Relaxed structures: amorphous Co39Fe36Ta17Ge8

A learned potential made each cell by melting and quenching, and DFT then relaxed it at 0 K.

A cell of the glass, with its volume free (39 Co, 36 Fe, 8 Ge and 17 Ta atoms), relaxed in r2SCAN:
100
Lattice="10.8345 0 0 0 10.8345 0 0 0 10.8345" pbc="T T T"
Ta 9.693 9.234 0.044
Co 4.919 10.6 0.46
Ge 2.592 0.044 0.607
Co 6.529 3.957 0.638
Co 7.998 7.574 0.643
Fe 1.376 8.751 0.934
Fe 0.097 0.387 0.956
Fe 8.559 5.184 1.16
Fe 6.013 6.248 1.25
Ta 9.581 2.647 1.444
Ta 6.471 1.524 1.538
Fe 10.518 6.703 1.537
Co 3.573 1.768 1.827
Co 0.634 4.435 1.835
Fe 3.752 8.651 1.831
Ge 4.459 3.999 1.853
Fe 8.618 0.066 2.142
Ta 6.475 9.105 2.099
Ta 2.737 6.057 2.165
Ge 1.329 2.16 2.285
Co 9.794 8.895 2.482
Co 7.926 6.893 2.827
Fe 1.767 10.424 2.883
Fe 4.435 10.76 2.938
Co 1.297 8.005 3.131
Ta 6.921 4.159 3.216
Co 10.523 0.773 3.343
Co 9.359 4.755 3.361
Co 8.36 2.167 3.468
Ge 5.52 6.846 3.5
Co 5.008 2.325 3.64
Fe 2.692 3.702 3.673
Co 6.779 0.256 3.768
Co 0.927 5.615 3.882
Ge 9.868 7.036 4.132
Fe 7.975 9.015 4.322
Co 2.666 1.356 4.366
Ta 0.021 3.087 4.395
Co 3.219 7.23 4.388
Fe 4.666 4.783 4.535
Fe 5.38 9.022 4.6
Ge 0.006 9.583 4.616
Fe 2.859 9.542 4.883
Co 4.799 0.504 5.194
Co 6.638 2.009 5.325
Ta 9.016 0.8 5.392
Ta 7.657 6.099 5.373
Fe 1.116 7.472 5.448
Co 8.501 3.542 5.477
Fe 0.853 0.695 5.742
Co 4.147 2.887 5.814
Fe 10.284 5.22 5.908
Fe 5.035 6.869 5.927
Ta 2.348 5.139 5.975
Fe 6.784 10.504 6.244
Co 1.774 2.809 6.277
Fe 9.151 9.013 6.421
Fe 6.331 3.977 6.456
Co 4.531 9.294 6.812
Co 10.309 2.531 6.873
Fe 6.812 8.304 6.885
Ta 3.174 0.544 7.02
Fe 2.953 7.548 7.085
Ta 1.143 9.395 7.246
Co 4.488 5.186 7.357
Fe 5.588 1.444 7.488
Co 8.851 6.891 7.53
Ge 0.456 6.644 7.645
Fe 7.988 1.962 7.738
Fe 6.616 6.024 7.8
Fe 10.086 0.316 7.933
Ta 8.861 4.458 7.936
Fe 0.821 4.121 8.221
Co 1.315 1.553 8.267
Ta 3.449 3.195 8.265
Co 7.866 10.479 8.335
Fe 4.912 7.455 8.559
Co 9.936 8.827 8.552
Co 2.607 5.818 8.677
Co 6.233 3.654 8.789
Fe 5.612 9.958 8.845
Fe 7.536 8.153 9.22
Co 3.606 0.864 9.41
Fe 10.248 2.338 9.357
Ta 3.222 9.152 9.473
Co 1.055 7.826 9.633
Co 0.888 10.516 9.682
Fe 6.324 1.399 9.753
Fe 9.747 6.674 9.836
Co 7.473 5.71 9.924
Fe 8.124 3.164 10.146
Ta 4.676 5.172 10.05
Fe 8.766 0.853 10.371
Co 10.145 4.446 10.392
Co 4.477 2.643 10.618
Ta 1.703 2.708 10.584
Ge 1.404 5.548 10.678
Co 5.558 8.131 10.699
Co 3.283 7.068 10.794
Co 7.2 10.041 10.79

A cell of the glass, with its volume free (39 Co, 36 Fe, 8 Ge and 17 Ta atoms), relaxed in r2SCAN:
100
Lattice="10.8514 0 0 0 10.8514 0 0 0 10.8514" pbc="T T T"
Co 10.382 2.674 0.221
Fe 6.053 0.887 0.408
Co 5.285 7.749 0.438
Fe 4.56 4.505 0.535
Ge 9.349 9.257 0.47
Co 2.759 6.007 1.021
Co 4.135 10.267 1.036
Ta 0.38 4.971 1.078
Fe 6.85 5.411 1.123
Co 2.232 3.306 1.194
Co 6.798 9.547 1.188
Co 1.904 1.061 1.277
Ta 0.694 7.843 1.351
Fe 8.624 3.685 1.589
Ta 8.37 0.817 1.708
Ge 9.117 6.309 1.72
Co 4.18 1.892 1.809
Fe 0.158 10.515 1.908
Co 3.156 8.206 2.182
Co 7.182 7.552 2.406
Ta 4.877 6.325 2.507
Ta 10.82 2.332 2.576
Ta 6.193 3.178 2.609
Co 5.827 0.372 2.727
Fe 3.634 4.113 2.85
Co 5.258 8.965 2.884
Fe 9.485 9.08 3.027
Ta 3.251 10.712 3.305
Co 1.291 4.434 3.382
Co 2.328 2.234 3.459
Co 7.302 5.284 3.462
Co 8.526 2.621 3.7
Fe 0.138 6.786 3.7
Ge 1.293 8.874 3.81
Co 2.56 6.36 3.867
Ta 9.735 4.689 4.128
Co 7.341 9.552 4.104
Fe 0.903 0.4 4.206
Fe 9.454 0.507 4.19
Co 4.609 2.027 4.311
Ge 8.593 7.318 4.433
Co 5.095 4.99 4.548
Fe 7.01 0.934 4.616
Co 3.64 8.34 4.6
Ta 5.907 7.466 4.876
Co 0.309 2.758 5.07
Co 6.686 3.273 5.126
Fe 4.927 10.408 5.206
Ta 2.902 3.893 5.395
Fe 2.683 1.316 5.78
Co 0.831 5.199 5.772
Fe 9.023 9.758 5.903
Ta 7.688 5.277 6.028
Fe 1.608 7.454 5.968
Co 2.339 9.848 5.989
Fe 3.719 6.394 6.181
Ta 8.693 2.266 6.29
Co 9.875 7.226 6.344
Co 0.028 0.699 6.393
Fe 5.411 1.79 6.512
Co 7.495 7.972 6.631
Co 5.075 4.173 6.727
Fe 4.609 8.535 7.04
Co 9.784 4.392 7.086
Ta 6.68 10.277 7.139
Ge 0.261 9.225 7.206
Fe 1.093 2.999 7.309
Fe 5.884 6.218 7.419
Co 4.045 0.121 7.588
Co 3.391 2.551 7.771
Fe 2.58 5.091 7.775
Ge 0.32 6.276 7.924
Fe 1.693 0.472 8.017
Ge 9.036 0.336 8.132
Co 7.193 3.727 8.103
Fe 8.439 6.439 8.256
Fe 2.567 8.771 8.287
Co 10.063 2.412 8.588
Co 9.069 8.776 8.639
Fe 6.163 1.451 8.831
Co 6.529 8.082 8.808
Co 4.854 3.999 8.962
Ta 4.084 6.679 9.201
Co 0.349 4.399 9.351
Ta 4.913 9.759 9.58
Fe 6.408 5.669 9.707
Fe 0.488 8.874 9.711
Fe 1.36 2.097 9.792
Fe 1.57 6.539 9.896
Fe 7.564 10.265 9.874
Fe 2.581 4.255 9.961
Ta 8.778 4.553 10.036
Fe 8.287 1.853 10.113
Ta 3.85 1.787 10.197
Fe 10.036 6.894 10.162
Fe 10.459 0.355 10.304
Ge 2.188 10.481 10.314
Fe 6.456 3.248 10.735
Fe 7.713 7.483 10.701
Co 2.926 8.299 10.723

A cell of the glass, with its volume free (39 Co, 36 Fe, 8 Ge and 17 Ta atoms), relaxed in r2SCAN:
100
Lattice="10.8292 0 0 0 10.8292 0 0 0 10.8292" pbc="T T T"
Co 8.33 5.821 0.14
Co 2.37 4.093 0.171
Co 2.581 8.227 0.321
Co 4.382 10.046 0.281
Co 10.215 4.192 0.501
Fe 1.155 6.372 0.53
Fe 9.045 8.169 0.557
Fe 8.579 1.566 0.741
Fe 5.976 5.605 0.712
Fe 1.432 0.098 0.989
Fe 4.785 7.757 1.054
Co 9.751 10.448 1.154
Co 3.498 5.791 1.3
Ta 4.834 3.441 1.572
Ta 7.006 10.014 1.571
Ge 2.357 2.415 1.842
Fe 0.54 8.561 1.979
Fe 4.362 0.746 2.051
Co 6.638 1.872 2.085
Ta 7.948 4.051 2.114
Ta 10.555 2.135 2.227
Co 1.198 4.648 2.275
Fe 7.271 7.195 2.285
Ta 9.994 6.238 2.367
Ge 2.978 9.46 2.427
Co 9.078 8.76 2.846
Co 5.256 5.948 2.973
Ta 2.312 6.929 3.13
Co 5.247 8.736 3.05
Fe 8.444 0.568 3.268
Co 10.735 10.446 3.285
Co 1.89 0.726 3.405
Co 3.255 4.425 3.42
Fe 9.929 4.073 3.809
Co 5.686 3.787 4.015
Co 7.463 5.358 4.036
Ge 5.906 1.054 4.107
Co 3.791 2.207 4.127
Co 0.122 7.894 4.208
Fe 1.433 3.081 4.254
Ge 7.223 9.181 4.273
Co 7.959 2.753 4.438
Co 3.885 10.503 4.426
Fe 0.817 5.446 4.793
Fe 3.814 8.211 4.819
Fe 1.6 9.597 4.818
Ta 8.907 6.906 5.069
Co 6.028 7.187 5.06
Fe 9.527 9.717 5.147
Ta 10.189 1.468 5.17
Ta 4.014 5.613 5.341
Co 7.543 0.403 5.656
Ge 2.047 1.107 5.749
Co 9.363 4.48 6.023
Fe 1.767 7.453 5.975
Co 5.906 2.658 6.117
Fe 4.496 0.799 6.323
Fe 3.411 3.196 6.277
Fe 5.454 9.291 6.344
Ta 7.015 4.902 6.463
Co 7.824 8.631 6.631
Fe 8.358 2.413 6.834
Co 10.297 8.126 6.778
Ta 0.805 3.445 6.939
Fe 3.03 9.633 6.976
Fe 10.806 5.976 7.208
Fe 3.913 7.357 7.214
Co 2.373 5.496 7.297
Ta 0.608 10.143 7.347
Fe 8.85 10.659 7.535
Co 4.807 4.671 7.638
Co 6.112 7.128 7.677
Co 6.631 0.857 7.828
Co 10.468 1.612 7.818
Fe 8.475 6.64 7.894
Fe 2.282 1.309 8.13
Co 4.627 2.26 8.253
Co 6.729 3.161 8.434
Co 6.562 9.482 8.43
Fe 1.704 7.64 8.603
Fe 2.852 3.602 8.749
Ge 4.427 10.783 8.677
Ta 9.198 4.237 8.777
Co 9.243 8.756 8.852
Fe 6.635 5.396 9.171
Co 4.292 8.494 9.201
Fe 8.583 1.758 9.255
Ge 0.932 4.976 9.303
Fe 2.238 10.189 9.617
Ta 3.796 6.1 9.657
Co 10.158 6.683 9.688
Fe 10.398 0.06 9.754
Co 4.922 3.812 9.992
Ta 0.67 2.274 10.094
Fe 7.966 10.324 10.06
Ta 6.708 7.807 10.226
Ge 0.396 8.755 10.412
Ta 6.033 1.29 10.457
Fe 3.367 1.618 10.487
Fe 7.321 3.536 10.664

A cell of the glass, with its volume free (39 Co, 36 Fe, 8 Ge and 17 Ta atoms), relaxed in r2SCAN:
100
Lattice="10.8363 0 0 0 10.8363 0 0 0 10.8363" pbc="T T T"
Co 4.192 9.292 0.025
Ge 2.478 3.101 0.257
Co 4.128 1.174 0.636
Co 9.342 5.004 0.644
Fe 1.08 5.297 0.566
Co 10.335 0.71 0.813
Fe 0.113 2.925 0.809
Ta 6.758 4.605 0.852
Ta 2.138 8.026 0.999
Fe 8.003 0.574 1.051
Ta 3.852 5.548 1.084
Fe 9.281 9.277 1.127
Ta 7.739 7.223 1.236
Co 6.355 2.222 1.365
Fe 5.702 10.713 1.522
Fe 5.274 8.184 1.753
Fe 10.46 7.12 1.878
Co 2.35 1.441 2.128
Fe 8.843 2.647 2.248
Fe 4.416 3.334 2.209
Fe 3.322 10.039 2.157
Co 0.761 10.1 2.278
Fe 1.887 3.766 2.494
Co 7.364 9.497 2.511
Ge 10.468 4.522 2.641
Co 1.665 6.171 2.787
Co 9.308 0.044 2.953
Fe 5.668 5.499 3.037
Fe 8.329 5.642 3.092
Co 4.626 1.263 3.192
Fe 0.365 1.608 3.254
Co 6.957 1.098 3.435
Ge 3.719 7.526 3.446
Co 6.905 3.423 3.482
Co 9.317 8.305 3.582
Fe 3.374 5.001 3.822
Fe 1.17 8.372 3.773
Fe 5.16 9.792 3.774
Ta 6.623 7.575 4.032
Co 2.789 2.582 4.282
Co 10.669 6.224 4.295
Ta 2.56 0.049 4.448
Fe 9.24 1.707 4.627
Co 0.61 3.623 4.767
Fe 9.108 4.2 4.838
Fe 10.618 10.248 4.847
Fe 4.964 3.468 4.891
Ta 7.689 10.208 4.993
Co 6.882 5.058 5.325
Co 2.307 6.877 5.288
Fe 4.794 6.088 5.439
Co 5.309 0.589 5.515
Fe 8.641 6.674 5.595
Fe 0.798 1.459 5.799
Fe 10.733 7.895 5.893
Ta 7.197 2.353 6.04
Ta 4.198 8.749 6.003
Ta 2.682 4.575 6.23
Co 1.639 9.393 6.259
Co 6.522 8.14 6.444
Ge 3.368 2.008 6.533
Co 0.057 5.262 6.476
Co 9.897 2.918 6.746
Fe 9.454 0.478 6.808
Ge 8.766 8.92 7.065
Co 5.017 4.183 7.249
Fe 8.418 4.675 7.221
Co 3.688 10.7 7.345
Fe 1.502 6.844 7.497
Co 1.266 3.104 7.609
Ge 6.405 6.14 7.602
Co 3.913 6.624 7.569
Ta 6.62 10.474 7.698
Co 5.417 1.834 7.793
Fe 1.203 0.246 7.883
Co 9.702 6.793 7.934
Fe 8.299 1.997 8.294
Fe 0.021 8.871 8.255
Co 5.126 8.538 8.617
Co 6.908 3.702 8.812
Ta 2.558 8.948 8.813
Co 2.885 1.896 8.957
Fe 7.513 7.985 8.955
Ta 10.395 4.6 9.057
Ta 2.667 4.881 9.101
Ge 10.706 1.875 9.264
Fe 4.633 0.149 9.426
Co 5.211 5.346 9.506
Ta 9.117 10.516 9.491
Co 7.898 5.654 9.575
Co 1.021 6.906 9.739
Co 3.535 7.049 9.946
Co 6.713 1.188 9.983
Ta 4.886 3.069 10.091
Ge 9.648 7.26 10.26
Fe 8.642 2.765 10.63
Co 5.816 7.239 10.553
Fe 0.318 9.215 10.567
Fe 6.735 9.542 10.563
Ta 1.905 0.229 10.738
